Relaxed structures: P4/nmm Ba2OTe(001) on F-43m InP(110)

6 cells of Ba2OTe(001) on 6 of InP(110), with [100] along [1-1-1]; the film is strained by +1.1% and −4.7% in the plane and +1.1% along its normal. The learned potential PET-MAD placed the film on the substrate, for up to three pairs of terminations. DFT then relaxed up to 6 Å on each side of the interface, with the rest of the substrate held and the rest of the film rigid, and the same atoms of each slab alone.

The interface (48 Ba, 66 In, 24 O, 66 P and 24 Te atoms), relaxed in r2SCAN+rVV10:
228
Lattice="8.3241 5.886 0 -8.3241 11.772 0 0 0 56" pbc="T T F"
P -2.083 4.235 7.534
P 2.079 4.235 7.534
P -6.245 10.121 7.534
P -2.083 10.121 7.534
P 2.079 10.121 7.534
P -2.083 16.007 7.534
In -0.003 5.468 8.195
In 4.159 5.468 8.195
In -4.165 11.354 8.195
In -0.003 11.354 8.195
In 4.16 11.354 8.195
In -0.003 17.24 8.195
In 2.084 2.93 9.755
In -2.079 8.816 9.755
In 2.084 8.816 9.755
In 6.246 8.816 9.755
In -2.079 14.702 9.755
In 2.084 14.702 9.755
P 0.002 1.466 9.855
P -4.16 7.352 9.855
P 0.002 7.352 9.855
P 4.164 7.352 9.855
P -4.16 13.238 9.855
P 0.002 13.238 9.855
P -2.08 4.383 11.888
P 2.082 4.383 11.888
In 0.002 5.865 11.948
In 4.164 5.865 11.948
P -6.242 10.269 11.888
P -2.08 10.269 11.888
P 2.082 10.269 11.888
In -4.16 11.752 11.948
In 0.002 11.752 11.948
In 4.164 11.752 11.948
P -2.08 16.155 11.888
In 0.002 17.638 11.948
P 0 1.472 13.995
In -2.081 2.943 13.995
In 2.081 2.943 13.995
P -4.162 7.358 13.995
P 0 7.358 13.995
P 4.162 7.358 13.995
In -6.243 8.829 13.995
In -2.081 8.829 13.995
In 2.081 8.829 13.995
P -4.162 13.244 13.995
P 0 13.244 13.995
In -2.081 14.715 13.995
In 0 0 16.076
P -2.081 4.415 16.076
P 2.081 4.415 16.076
P 6.243 4.414 16.076
In -4.162 5.886 16.076
In 0 5.886 16.076
In 4.162 5.886 16.076
P -6.243 10.301 16.076
P -2.081 10.301 16.076
P 2.081 10.301 16.076
In -4.162 11.772 16.076
In 0 11.772 16.076
P 0 1.472 18.157
In -2.081 2.943 18.157
In 2.081 2.943 18.157
P -4.162 7.358 18.157
P 0 7.358 18.157
P 4.162 7.358 18.157
In -6.243 8.829 18.157
In -2.081 8.829 18.157
In 2.081 8.829 18.157
P -4.162 13.244 18.157
P 0 13.244 18.157
In -2.081 14.715 18.157
In 0 0 20.238
P -2.081 4.415 20.238
P 2.081 4.415 20.238
P 6.243 4.414 20.238
In -4.162 5.886 20.238
In 0 5.886 20.238
In 4.162 5.886 20.238
P -6.243 10.301 20.238
P -2.081 10.301 20.238
P 2.081 10.301 20.238
In -4.162 11.772 20.238
In 0 11.772 20.238
P 0 1.472 22.319
In -2.081 2.943 22.319
In 2.081 2.943 22.319
P -4.162 7.358 22.319
P 0 7.358 22.319
P 4.162 7.358 22.319
In -6.243 8.829 22.319
In -2.081 8.829 22.319
In 2.081 8.829 22.319
P -4.162 13.244 22.319
P 0 13.244 22.319
In -2.081 14.715 22.319
P -2.084 4.377 24.431
P 2.088 4.415 24.392
In -0.004 5.873 24.374
P -6.252 10.293 24.391
P -2.069 10.291 24.394
P 2.088 10.272 24.422
In 4.168 11.749 24.397
In -4.159 11.75 24.355
In 0.015 11.763 24.381
P -2.106 16.162 24.42
In -0.027 17.631 24.353
In 4.158 5.915 24.453
P -0.038 1.501 26.397
P -4.171 13.257 26.435
In 2.06 2.939 26.479
P -4.16 7.354 26.47
P 0.062 7.392 26.456
In -6.229 8.824 26.492
In -2.075 8.781 26.461
P -0.008 13.253 26.473
P 4.14 7.277 26.64
In 6.157 8.83 26.587
In 2.18 8.896 26.6
In -2.095 14.744 26.567
In -0.05 5.424 28.008
In -4.181 11.338 28.035
In 0.028 17.276 28.03
In 0.033 11.361 28.146
In -4.09 5.883 28.548
P -2.072 10.109 28.644
P 1.989 4.157 28.693
In 4.07 5.618 28.67
P -6.253 10.094 28.722
P -2.121 4.276 28.753
P 2.162 10.237 28.775
P -2.047 16.051 28.752
Te -3.708 7.008 31.28
Te 3.455 6.091 31.611
Ba 4.037 9.468 31.619
Ba 2.597 2.562 31.692
Ba -0.149 6.506 31.663
Ba 1.163 13.443 31.665
Ba 6.891 5.521 31.777
Ba -2.926 10.442 31.776
Te 0.509 9.947 32.242
Te -2.278 13.82 32.182
Te -0.819 3.061 32.259
Te -6.36 10.97 32.295
O 2.634 2.681 34.146
O -0.155 6.512 34.054
O 4.013 9.487 34.104
O 1.286 13.384 34.083
O 6.767 5.519 34.198
O -2.934 10.344 34.22
Ba 1.945 8.016 34.938
Ba 0.569 1.129 35.002
Ba 4.718 4.043 34.986
Ba -2.228 5.018 34.958
Ba -5.029 8.987 35.022
Ba -0.847 11.921 34.959
Ba 1.212 4.545 35.2
Ba 5.432 7.509 35.182
Ba -1.488 8.488 35.243
Ba 2.593 11.415 35.17
Ba -4.308 12.411 35.159
Ba -0.14 15.341 35.183
O -0.838 3.086 36.004
O 3.324 6.029 36.004
O -3.613 7.01 36.004
O 0.549 9.953 36.004
O -6.387 10.934 36.004
O -2.225 13.877 36.004
Te 2.634 2.596 38.103
Te 6.796 5.539 38.103
Te -0.141 6.52 38.103
Te 4.021 9.463 38.103
Te -2.916 10.444 38.103
Te 1.246 13.387 38.103
Ba -0.838 3.087 38.452
Ba 3.324 6.03 38.452
Ba -3.612 7.011 38.452
Ba 0.55 9.954 38.452
Ba -6.387 10.935 38.452
Ba -2.225 13.878 38.452
Ba 2.628 2.598 41.796
Ba 6.79 5.541 41.796
Ba -0.147 6.522 41.796
Ba 4.015 9.465 41.796
Ba -2.922 10.446 41.796
Ba 1.24 13.389 41.796
Te -0.838 3.088 42.147
Te 3.324 6.031 42.147
Te -3.613 7.012 42.147
Te 0.549 9.955 42.147
Te -6.387 10.936 42.147
Te -2.225 13.879 42.147
O 2.632 2.597 44.245
O 6.794 5.54 44.245
O -0.142 6.521 44.245
O 4.02 9.464 44.245
O -2.917 10.445 44.245
O 1.245 13.388 44.245
Ba 0.549 1.122 45.045
Ba 4.711 4.065 45.045
Ba -2.225 5.046 45.045
Ba 1.937 7.989 45.045
Ba -5 8.97 45.045
Ba -0.838 11.913 45.045
Ba 1.244 4.558 45.265
Ba 5.406 7.501 45.265
Ba -1.531 8.482 45.265
Ba 2.631 11.425 45.265
Ba -4.306 12.406 45.265
Ba -0.143 15.349 45.265
O -0.831 3.089 46.084
O 3.331 6.032 46.084
O -3.606 7.013 46.084
O 0.556 9.956 46.084
O -6.381 10.937 46.084
O -2.219 13.88 46.084
Te 2.641 2.598 48.157
Te 6.803 5.541 48.157
Te -0.133 6.522 48.157
Te 4.029 9.465 48.157
Te -2.908 10.446 48.157
Te 1.254 13.389 48.157
Ba -0.829 3.088 48.476
Ba 3.333 6.031 48.476
Ba -3.604 7.012 48.476
Ba 0.558 9.955 48.476
Ba -6.379 10.936 48.476
Ba -2.217 13.879 48.476

The strained slab of P4/nmm Ba2OTe(001) alone (48 Ba, 24 O and 24 Te atoms), relaxed in r2SCAN+rVV10:
96
Lattice="8.3241 5.886 0 -8.3241 11.772 0 0 0 30.24" pbc="T T F"
Ba 2.644 2.603 6.768
Ba 6.807 5.548 6.769
Ba -0.13 6.53 6.767
Ba 4.033 9.47 6.77
Ba -2.904 10.452 6.77
Ba 1.256 13.394 6.769
Te -0.82 3.095 7.086
Te 3.341 6.037 7.085
Te -3.596 7.018 7.086
Te 0.567 9.962 7.088
Te -6.37 10.942 7.089
Te -2.208 13.885 7.087
O 2.646 2.604 9.163
O 6.806 5.548 9.162
O -0.132 6.528 9.161
O 4.031 9.471 9.164
O -2.907 10.45 9.164
O 1.254 13.394 9.163
Ba 0.563 1.128 9.98
Ba 4.721 4.07 9.977
Ba -2.215 5.051 9.978
Ba 1.947 7.996 9.98
Ba -4.993 8.974 9.978
Ba -0.827 11.918 9.98
Ba 1.247 4.558 10.201
Ba 5.412 7.498 10.205
Ba -1.527 8.482 10.202
Ba 2.636 11.425 10.204
Ba -4.299 12.406 10.203
Ba -0.142 15.35 10.204
O -0.838 3.083 11.001
O 3.324 6.026 11.001
O -3.613 7.007 11.001
O 0.549 9.95 11.001
O -6.388 10.931 11.001
O -2.225 13.874 11.001
Te 2.633 2.593 13.1
Te 6.795 5.536 13.1
Te -0.141 6.517 13.1
Te 4.021 9.46 13.1
Te -2.916 10.441 13.1
Te 1.246 13.384 13.1
Ba -0.838 3.084 13.45
Ba 3.324 6.027 13.45
Ba -3.612 7.008 13.45
Ba 0.55 9.951 13.45
Ba -6.387 10.932 13.45
Ba -2.225 13.875 13.45
Ba 2.627 2.595 16.794
Ba 6.79 5.538 16.794
Ba -0.147 6.519 16.794
Ba 4.015 9.462 16.794
Ba -2.922 10.443 16.794
Ba 1.24 13.386 16.794
Te -0.838 3.085 17.144
Te 3.324 6.028 17.144
Te -3.613 7.009 17.144
Te 0.549 9.952 17.144
Te -6.388 10.933 17.144
Te -2.225 13.876 17.144
O 2.632 2.594 19.243
O 6.794 5.537 19.243
O -0.143 6.518 19.243
O 4.02 9.461 19.243
O -2.917 10.442 19.243
O 1.245 13.385 19.243
Ba 0.549 1.119 20.042
Ba 4.711 4.062 20.042
Ba -2.226 5.043 20.042
Ba 1.936 7.986 20.042
Ba -5 8.967 20.042
Ba -0.838 11.91 20.042
Ba 1.244 4.555 20.262
Ba 5.406 7.498 20.262
Ba -1.531 8.479 20.262
Ba 2.631 11.422 20.262
Ba -4.306 12.403 20.262
Ba -0.144 15.346 20.262
O -0.832 3.086 21.081
O 3.33 6.029 21.081
O -3.606 7.01 21.081
O 0.556 9.954 21.081
O -6.381 10.935 21.081
O -2.219 13.878 21.081
Te 2.641 2.595 23.154
Te 6.803 5.538 23.154
Te -0.134 6.519 23.154
Te 4.028 9.463 23.154
Te -2.908 10.444 23.154
Te 1.254 13.387 23.154
Ba -0.83 3.085 23.473
Ba 3.332 6.028 23.473
Ba -3.604 7.009 23.473
Ba 0.558 9.952 23.473
Ba -6.379 10.933 23.473
Ba -2.217 13.876 23.473
